Relaxed structures from a DFT study of these cases:
- Sb in place of one Mo atom in the top plane of the stepped Mo(321) surface
- Sb in place of one Mo atom 0.7 Å below the stepped Mo(321) surface
- Sb in place of one Mo atom 2.3 Å below the stepped Mo(321) surface
- Sb in place of one Mo atom 4.0 Å below the stepped Mo(321) surface

They can include metastable forms, forms that only their symmetry keeps from distorting, and reference structures, such as a clean host or a free molecule. Many lattices were held, and may come from another functional. Learned potentials proposed many of the starting structures, and made any amorphous part.

A slab (38 Mo and 1 Sb atoms), relaxed in rev-vdW-DF2 with the first 12 atoms held:
39
Lattice="8.1806 0 0 -3.6358 6.802 0 0 0 23.6" pbc="T T F"
Mo 0.909 1.943 5.5
Mo 3.636 1.943 5.5
Mo 6.363 1.943 5.5
Mo 0 4.373 6.341
Mo 2.727 4.373 6.341
Mo 5.454 4.373 6.341
Mo 0 0 7.183
Mo 2.727 0 7.183
Mo 5.454 0 7.183
Mo -0.909 2.429 8.025
Mo 1.818 2.429 8.025
Mo 4.545 2.429 8.025
Mo -1.851 4.843 8.812
Mo 0.874 4.845 8.808
Mo 3.606 4.84 8.805
Mo 0.879 0.462 9.679
Mo 3.609 0.468 9.683
Mo 6.332 0.464 9.689
Mo -0.014 2.903 10.511
Mo 2.712 2.907 10.527
Mo 5.444 2.909 10.527
Mo -0.906 5.34 11.386
Mo 1.821 5.346 11.372
Mo 4.552 5.338 11.389
Mo 1.825 0.949 12.224
Mo 7.289 0.947 12.234
Mo 4.555 0.966 12.227
Mo 0.881 3.388 13.045
Mo 3.616 3.391 13.031
Mo 6.345 3.371 13.032
Mo -2.757 5.769 13.942
Mo -0.003 5.841 13.915
Mo 2.687 5.816 13.909
Mo -0.027 1.405 14.603
Mo 2.66 1.436 14.614
Mo 5.399 1.461 14.649
Mo 1.724 3.813 15.332
Mo 4.371 3.84 15.369
Sb -1.073 3.894 15.846

A slab (38 Mo and 1 Sb atoms), relaxed in rev-vdW-DF2 with the first 12 atoms held:
39
Lattice="8.1806 0 0 -3.6358 6.802 0 0 0 23.6" pbc="T T F"
Mo 0.909 1.943 5.5
Mo 3.636 1.943 5.5
Mo 6.363 1.943 5.5
Mo 0 4.373 6.341
Mo 2.727 4.373 6.341
Mo 5.454 4.373 6.341
Mo 0 0 7.183
Mo 2.727 0 7.183
Mo 5.454 0 7.183
Mo -0.909 2.429 8.025
Mo 1.818 2.429 8.025
Mo 4.545 2.429 8.025
Mo -1.849 4.848 8.801
Mo 0.879 4.851 8.811
Mo 3.598 4.852 8.816
Mo 0.883 0.464 9.677
Mo 3.611 0.465 9.69
Mo 6.346 0.478 9.69
Mo -0.015 2.917 10.519
Mo 2.71 2.915 10.51
Mo 5.436 2.912 10.515
Mo -0.908 5.343 11.374
Mo 1.819 5.335 11.406
Mo 4.552 5.338 11.371
Mo 7.279 0.949 12.219
Mo 1.815 0.978 12.215
Mo 4.552 0.972 12.213
Mo 3.631 3.406 13.037
Mo 6.375 3.377 13.027
Mo 0.904 3.383 13.057
Mo -2.725 5.798 13.895
Mo -0.044 5.819 13.926
Mo 2.688 5.829 13.94
Mo 2.7 1.417 14.615
Mo 5.323 1.485 14.629
Sb -0.109 1.199 15.244
Mo 1.76 3.766 15.358
Mo -1.009 3.882 15.353
Mo 4.455 3.86 15.373

A slab (38 Mo and 1 Sb atoms), relaxed in rev-vdW-DF2 with the first 12 atoms held:
39
Lattice="8.1806 0 0 -3.6358 6.802 0 0 0 23.6" pbc="T T F"
Mo 0.909 1.943 5.5
Mo 3.636 1.943 5.5
Mo 6.363 1.943 5.5
Mo 0 4.373 6.341
Mo 2.727 4.373 6.341
Mo 5.454 4.373 6.341
Mo 0 0 7.183
Mo 2.727 0 7.183
Mo 5.454 0 7.183
Mo -0.909 2.429 8.025
Mo 1.818 2.429 8.025
Mo 4.545 2.429 8.025
Mo -1.851 4.848 8.81
Mo 0.878 4.849 8.801
Mo 3.601 4.847 8.809
Mo 0.883 0.466 9.673
Mo 3.606 0.461 9.673
Mo 6.339 0.456 9.684
Mo 0.002 2.901 10.527
Mo 2.716 2.905 10.514
Mo 5.419 2.888 10.482
Mo 1.833 5.344 11.381
Mo 4.548 5.348 11.397
Mo -0.868 5.398 11.351
Mo 7.305 0.921 12.208
Mo 1.845 0.951 12.245
Mo 4.557 0.961 12.245
Sb -1.811 3.42 13.062
Mo 0.97 3.395 13.061
Mo 3.586 3.394 13.063
Mo -0.003 5.777 14.005
Mo 2.702 5.825 13.968
Mo -2.785 5.871 13.986
Mo -0.061 1.472 14.636
Mo 2.628 1.412 14.694
Mo 5.32 1.369 14.662
Mo 4.47 3.829 15.369
Mo 1.806 3.819 15.484
Mo -0.732 3.924 15.528

A slab (38 Mo and 1 Sb atoms), relaxed in rev-vdW-DF2 with the first 12 atoms held:
39
Lattice="8.1806 0 0 -3.6358 6.802 0 0 0 23.6" pbc="T T F"
Mo 0.909 1.943 5.5
Mo 3.636 1.943 5.5
Mo 6.363 1.943 5.5
Mo 0 4.373 6.341
Mo 2.727 4.373 6.341
Mo 5.454 4.373 6.341
Mo 0 0 7.183
Mo 2.727 0 7.183
Mo 5.454 0 7.183
Mo -0.909 2.429 8.025
Mo 1.818 2.429 8.025
Mo 4.545 2.429 8.025
Mo 0.863 4.847 8.808
Mo 3.579 4.826 8.764
Mo -1.847 4.851 8.807
Mo 0.907 0.519 9.667
Mo 3.61 0.477 9.683
Mo 6.328 0.464 9.693
Mo -0.014 2.903 10.537
Mo 2.709 2.916 10.545
Mo 5.457 2.859 10.518
Mo -0.856 5.343 11.409
Mo 1.747 5.341 11.398
Sb 4.535 5.333 11.377
Mo 1.823 0.962 12.259
Mo 4.546 0.964 12.264
Mo 7.259 1.011 12.283
Mo 3.608 3.339 13.126
Mo 0.899 3.397 13.1
Mo 6.365 3.388 13.105
Mo 2.677 5.819 13.949
Mo -2.753 5.831 13.995
Mo -0.038 5.818 13.982
Mo -0.087 1.448 14.682
Mo 2.652 1.434 14.692
Mo 5.356 1.411 14.706
Mo 4.506 3.833 15.436
Mo -0.976 3.851 15.425
Mo 1.768 3.867 15.42
